Relaxed structures: amorphous Co60Al20Ta11Fe9

A learned potential made each cell by melting and quenching, and DFT then relaxed it at 0 K.

A cell of the glass, with its volume free (Al20Co59Fe9Ta11), relaxed in r2SCAN:
99
Lattice="10.712 0 0 0 10.712 0 0 0 10.712" pbc="T T T"
Co 0.508 4.416 0.134
Co 3.989 6.225 0.126
Co 5.645 1.751 0.349
Co 6.78 9.953 0.266
Co 4.402 10.354 0.279
Co 4.79 3.915 0.372
Co 6.335 6.027 0.446
Fe 7.848 7.749 0.407
Al 2.966 8.331 0.427
Co 2.058 10.677 0.59
Co 9.509 2.608 0.785
Co 8.666 4.915 0.844
Fe 1.23 2.218 0.866
Co 10.495 0.251 1.456
Fe 1.241 6.719 1.525
Fe 8.125 0.701 1.573
Co 3.472 1.66 1.62
Ta 2.669 4.501 1.648
Fe 5.269 8.093 1.58
Al 7.039 3.268 1.651
Al 9.46 8.791 2.089
Fe 1.235 9.117 2.15
Ta 5.727 0.223 2.364
Al 4.995 5.561 2.389
Co 9.855 6.257 2.384
Co 3.467 9.919 2.383
Al 0.117 4.009 2.468
Al 7.484 6.177 2.768
Co 3.157 7.319 2.779
Co 7.072 8.724 2.809
Co 4.831 3.071 2.853
Al 1.463 0.762 3.216
Al 9.549 1.682 3.244
Co 8.622 3.955 3.312
Co 2.28 2.988 3.547
Co 6.858 1.975 3.706
Co 8.047 10.49 3.818
Co 1.542 5.4 3.882
Ta 0.509 7.631 4.098
Co 10.323 10.002 4.07
Co 6.46 4.305 4.169
Co 8.684 7.768 4.215
Ta 4.849 8.974 4.32
Co 2.266 9.411 4.312
Ta 4.039 1.211 4.377
Co 5.512 6.623 4.435
Co 0.121 3.061 4.69
Ta 3.918 4.489 4.794
Al 9.929 5.282 4.916
Al 2.915 7.177 5.262
Co 6.257 0.271 5.357
Co 10.532 1.002 5.643
Co 2.034 1.773 5.649
Ta 8.309 2.604 5.561
Co 7.032 8.566 5.61
Al 7.549 6.009 5.731
Co 5.676 2.753 5.831
Co 1.667 4.237 5.924
Al 8.688 10.287 6.147
Al 0.751 9.396 6.202
Co 0.914 6.354 6.325
Al 3.222 9.954 6.304
Co 9.524 7.834 6.408
Co 5.624 4.931 6.662
Al 5.038 7.272 6.769
Co 10.254 3.543 7.012
Co 4.261 1.198 7.131
Co 5.35 9.595 7.222
Co 6.885 1.249 7.38
Co 1.385 0.841 7.63
Fe 2.558 2.924 7.637
Al 3.168 5.423 7.606
Co 9.432 5.803 7.563
Co 7.579 3.848 7.686
Co 7.188 7.464 7.702
Fe 9.466 1.502 7.871
Co 10.228 9.894 8.165
Al 0.729 7.695 8.255
Co 0.829 4.991 8.444
Co 3.292 7.754 8.444
Al 7.485 9.804 8.407
Ta 5.195 3.008 8.571
Co 5.366 5.622 8.918
Co 9.078 8.027 8.941
Ta 2.888 10.082 8.942
Co 5.443 0.365 9.114
Co 0.696 2.716 9.14
Co 9.377 3.982 9.299
Co 7.833 5.939 9.31
Ta 5.422 8.231 9.546
Ta 7.758 1.703 9.749
Co 0.396 0.602 9.813
Co 3.248 1.732 9.848
Co 2.775 4.078 9.783
Co 1.859 6.394 9.993
Co 6.942 3.973 10.075
Al 10.093 6.447 10.361
Al 9.112 10.015 10.407
Fe 0.512 8.787 10.547

A cell of the glass, with its volume free (Al20Co61Fe9Ta11), relaxed in r2SCAN:
101
Lattice="10.7528 0 0 0 10.7528 0 0 0 10.7528" pbc="T T T"
Co 0.111 5.269 0.104
Co 1.021 3.013 0.308
Co 3.711 3.049 0.385
Co 6.495 3.817 0.398
Co 9.564 7.156 0.438
Co 9.036 0.29 0.93
Fe 8.119 9.021 0.909
Fe 2.32 9.251 0.886
Al 2.487 5.063 0.956
Co 5 5.514 1.008
Al 7.392 6.304 0.957
Co 8.96 4.232 1.074
Co 5.848 8.104 1.14
Co 0.99 0.385 1.397
Al 1 7.216 1.399
Co 3.791 0.652 1.476
Co 6.376 10.651 1.513
Co 3.533 7.185 1.998
Co 10.399 9.149 2.024
Ta 10.079 2.179 2.145
Co 7.561 2.057 2.182
Al 5.183 2.489 2.183
Co 4.228 9.36 2.409
Co 0.578 4.381 2.491
Ta 2.325 2.46 2.555
Al 9.581 5.969 2.55
Al 6.92 4.488 2.695
Co 8.185 7.85 2.826
Al 4.118 4.75 3.127
Co 5.592 6.704 3.245
Co 1.752 8.894 3.241
Al 1.966 6.252 3.529
Ta 8.707 10.414 3.5
Co 5.422 0.511 3.609
Co 0.616 0.363 3.715
Al 6.296 8.943 3.686
Co 3.153 0.264 3.823
Co 8.904 3.929 3.843
Co 10.297 7.875 4
Co 0.274 2.766 4.312
Co 3.744 7.98 4.33
Fe 6.599 2.486 4.408
Co 4.181 2.781 4.495
Co 2.111 4.19 4.663
Al 10.696 5.291 4.841
Co 8.836 1.817 4.871
Co 6.012 4.79 4.896
Ta 7.996 6.242 4.861
Co 6.808 0.264 5.388
Co 1.476 7.505 5.429
Co 8.118 8.735 5.4
Fe 2.06 9.823 5.546
Co 10.525 9.481 5.627
Al 2.286 1.853 5.673
Ta 3.886 5.748 5.702
Co 5.868 7.403 5.787
Al 4.761 9.57 5.784
Co 0.058 1.075 5.917
Co 4.597 1.093 6.123
Al 7.744 3.751 6.347
Co 10.005 7.215 6.273
Co 0.363 3.478 6.532
Co 8.766 0.086 6.558
Al 5.228 3.296 6.708
Co 2.911 3.886 6.976
Co 9.518 5.078 7.043
Co 3.259 8.035 6.964
Ta 1.344 5.845 7.332
Co 7.764 7.012 7.349
Co 5.994 5.492 7.423
Co 6.938 9.378 7.388
Co 2.543 0.11 7.517
Fe 9.194 2.105 7.672
Co 0.931 8.396 7.659
Fe 9.29 8.828 7.75
Co 6.736 0.942 7.822
Al 0.186 10.703 7.955
Co 1.337 2.082 8.132
Co 5.315 7.965 8.125
Al 4.664 10.474 8.32
Co 3.704 6.141 8.356
Co 4.03 2.105 8.476
Co 6.8 3.048 8.603
Co 10.043 6.731 8.781
Al 10.5 3.785 8.989
Fe 2.68 8.997 9.101
Ta 8.05 5.043 9.196
Fe 8.628 10.707 9.172
Al 2.398 3.97 9.296
Al 4.962 4.288 9.386
Fe 7.974 7.803 9.54
Co 5.941 6.545 9.792
Co 1.513 6.878 9.762
Al 6.52 9.657 9.871
Co 10.597 1.219 9.982
Ta 2.517 0.933 10.13
Ta 10.68 9.247 10.245
Ta 5.532 1.473 10.358
Ta 8.444 2.326 10.397
Co 3.757 7.272 10.464
Co 4.386 9.624 10.697

A cell of the glass, with its volume free (Al20Co59Fe9Ta11), relaxed in r2SCAN:
99
Lattice="10.6977 0 0 0 10.6977 0 0 0 10.6977" pbc="T T T"
Co 1.848 0.241 0.148
Co 1.684 2.543 0.192
Ta 2.547 5.054 0.179
Ta 9.731 2.194 0.324
Fe 5.612 8.259 0.368
Al 8.044 9.401 0.383
Co 10.269 10.448 0.486
Co 10.575 8.187 0.613
Co 5.213 4.205 0.842
Fe 8.95 4.523 1.034
Co 3.61 9.482 1.003
Al 0.201 5.93 1.239
Co 2.012 7.514 1.212
Fe 5.88 10.529 1.353
Al 6.699 6.144 1.658
Co 4.147 6.348 1.721
Fe 8.126 0.809 1.801
Co 8.746 7.309 1.79
Co 5.232 1.983 1.904
Co 0.503 3.684 1.933
Co 7.269 3.315 1.956
Co 3.241 3.446 1.955
Co 1.31 9.642 2.038
Co 2.87 1.078 2.085
Fe 0.36 0.996 2.515
Co 9.698 9.376 2.497
Co 5.303 8.207 2.594
Al 7.354 9.286 3.114
Al 9.263 2.641 3.247
Ta 2.15 5.647 3.166
Co 0.34 7.415 3.155
Al 3.004 8.508 3.329
Co 4.57 10.547 3.283
Ta 5.291 4.308 3.417
Ta 9.088 5.496 3.402
Al 1.724 2.921 3.879
Ta 6.66 1.458 3.958
Co 4.067 2.188 4.001
Co 9.071 0.113 4.104
Co 4.374 6.562 4.129
Co 6.848 6.819 4.098
Co 2.325 0.352 4.21
Co 7.492 3.904 4.514
Co 8.929 8.11 4.683
Ta 0.578 9.285 4.7
Al 5.381 8.875 4.864
Al 0.225 1.356 5.285
Al 0.106 6.276 5.332
Co 2.221 7.302 5.302
Co 9.911 3.871 5.357
Al 3.444 4.703 5.482
Co 4.857 0.612 5.633
Co 7.276 10.174 5.64
Co 8.575 1.796 5.65
Co 3.209 9.448 5.7
Co 8.407 5.835 5.919
Co 5.438 2.914 5.966
Fe 5.975 5.28 5.965
Fe 2.838 1.784 6.072
Co 1.283 3.646 6.311
Co 4.553 7.175 6.347
Fe 7.01 7.846 6.453
Al 7.849 3.711 6.884
Ta 9.447 10.157 6.876
Co 1.959 5.873 7.089
Al 1.572 10.428 7.149
Co 5.235 9.744 7.238
Al 0.593 8.015 7.325
Ta 7.029 1.199 7.493
Co 3.651 3.446 7.451
Co 9.033 7.347 7.569
Al 10.202 5.08 7.7
Co 2.957 8.152 7.726
Ta 10.198 2.283 7.854
Co 4.698 1.377 8.166
Al 4.065 5.616 8.245
Al 7.027 5.848 8.186
Co 7.476 9.352 8.245
Co 5.901 3.664 8.395
Co 5.338 7.88 8.548
Fe 1.746 4.091 8.639
Al 2.327 1.639 8.721
Co 0.239 0.375 9.054
Co 3.628 9.997 9.067
Co 8.456 3.271 9.158
Co 9.692 8.874 9.232
Co 8.504 0.54 9.44
Co 1.055 6.618 9.408
Co 1.431 9.02 9.621
Co 5.858 10.298 9.673
Co 3.975 3.251 9.817
Co 7.364 7.523 9.787
Al 9.292 6.311 9.932
Al 3.401 7.591 10.029
Co 10.686 4.308 10.067
Co 5.266 6.05 10.176
Ta 6.549 2.107 10.352
Co 7.177 4.793 10.397
Co 4.064 1.111 10.629

A cell of the glass, with its volume free (Al20Co61Fe9Ta11), relaxed in r2SCAN:
101
Lattice="10.7731 0 0 0 10.7731 0 0 0 10.7731" pbc="T T T"
Al 7.847 7.637 0.098
Co 6.344 2.881 0.155
Co 1.34 8.662 0.328
Al 5.399 9.198 0.286
Co 4.028 5.879 0.418
Co 9.344 1.227 0.631
Co 2.744 1.667 0.741
Ta 8.615 3.82 0.785
Co 0.49 2.636 1
Al 10.263 7.051 0.987
Al 9.961 9.688 0.999
Co 6.676 0.437 1.069
Co 5.864 6.994 1.345
Co 3.448 7.979 1.315
Co 0.148 4.846 1.409
Ta 2.723 4.18 1.643
Co 8.239 5.977 1.741
Al 4.826 2.197 2.014
Co 7.301 8.909 2.049
Co 0.833 0.441 2.112
Al 6.05 4.613 2.114
Co 1.747 6.528 2.232
Co 7.447 2.309 2.344
Ta 3.536 10.417 2.283
Co 8.528 0.08 2.533
Co 0.95 8.864 2.565
Co 4.211 6.182 2.944
Al 9.857 2.274 2.958
Co 9.309 8.299 3.013
Co 2.31 2.035 3.077
Co 5.282 8.49 3.084
Al 6.121 0.271 3.354
Co 1 3.962 3.485
Ta 10.122 6.007 3.541
Co 8.092 4.282 3.744
Al 7.136 6.817 3.737
Co 2.888 8.188 3.683
Fe 3.999 3.982 3.948
Co 1.957 10.54 4.217
Al 6.236 2.824 4.301
Co 4.085 1.413 4.408
Co 7.408 9.372 4.423
Ta 10.07 10.339 4.351
Al 2.136 5.832 4.61
Co 8.123 1.313 4.708
Co 0.763 7.976 4.733
Co 0.628 1.642 4.799
Co 4.505 9.786 4.792
Al 10.07 3.678 5.224
Fe 4.397 7.117 5.174
Al 9.166 7.926 5.411
Fe 5.959 5.16 5.523
Al 2.248 3.193 5.582
Co 8.436 5.608 5.715
Al 2.549 9.166 6.026
Ta 6.081 0.431 6.096
Co 10.712 5.998 6.132
Co 6.679 7.86 6.132
Fe 4.788 2.8 6.22
Co 7.365 3.373 6.385
Co 3.691 4.993 6.417
Co 0.574 10.437 6.421
Co 9.739 1.629 6.505
Co 8.534 10.105 6.503
Co 3.415 0.666 6.709
Co 4.709 8.733 7.02
Co 0.1 8.33 7.173
Ta 2.293 6.856 7.346
Co 7.843 1.505 7.62
Ta 1.102 1.64 7.661
Al 9.503 4.232 7.66
Co 1.29 4.547 7.703
Co 7.281 5.646 7.738
Fe 5.072 6.471 7.666
Co 3.277 3.073 7.896
Co 5.486 4.091 8.025
Ta 8.426 7.949 8.069
Co 5.478 1.742 8.369
Co 10.603 6.412 8.436
Al 6.755 10.124 8.48
Al 1.736 9.549 8.617
Co 4.383 10.163 8.667
Ta 9.688 10.55 8.661
Co 7.651 3.531 9.031
Co 3.511 5.226 8.974
Co 3.023 1.193 9.157
Co 6.132 7.851 9.163
Fe 9.894 2.331 9.353
Co 3.589 7.868 9.428
Co 8.667 5.888 9.65
Co 10.279 8.344 9.73
Al 1.761 3.322 9.83
Co 7.629 1.336 9.884
Co 10.471 4.525 9.923
Al 6.248 5.379 10.126
Fe 4.265 3.36 10.246
Ta 1.644 6.297 10.207
Fe 0.907 0.671 10.313
Co 8.016 9.843 10.425
Fe 4.884 0.882 10.568
Co 3.045 10.057 10.663
